Relaxed structures from a DFT study of the gas-phase oxidative addition RhCp(CO) + H2O → RhHCp(OH)(CO)

They can include metastable forms and fragments. Learned potentials proposed many of the starting structures.

A free molecule (6 C, 7 H, 2 O and 1 Rh atoms, singlet), relaxed in ωB97X-D3(BJ):
16
pbc="F F F"
Rh -0.29 -0.229 -0.638
C 0.339 1.563 0.521
H 0.366 2.571 0.108
C -0.771 0.961 1.174
H -1.754 1.411 1.31
C -0.389 -0.361 1.562
H -1.01 -1.088 2.082
C 0.998 -0.53 1.217
H 1.57 -1.448 1.349
C 1.453 0.643 0.587
H 2.454 0.818 0.195
C -0.043 0.209 -2.437
O 0.084 0.446 -3.542
H -1.777 -0.317 -1.036
O -0.168 -2.15 -1.189
H -1.063 -2.498 -1.264

The reactants' complex (6 C, 7 H, 2 O and 1 Rh atoms, singlet), relaxed in ωB97X-D3(BJ):
16
pbc="F F F"
Rh -0.37 0.476 -0.249
C -0.166 -1.789 -0.05
H -0.75 -2.497 -0.636
C 1.11 -1.294 -0.352
H 1.709 -1.547 -1.227
C 1.531 -0.407 0.72
H 2.492 0.105 0.768
C 0.515 -0.354 1.684
H 0.529 0.2 2.621
C -0.601 -1.11 1.153
H -1.539 -1.297 1.676
C -2.029 1.245 -0.228
O -3.078 1.73 -0.213
O 0.44 1.897 -1.744
H -0.121 1.852 -2.529
H 0.328 2.79 -1.393
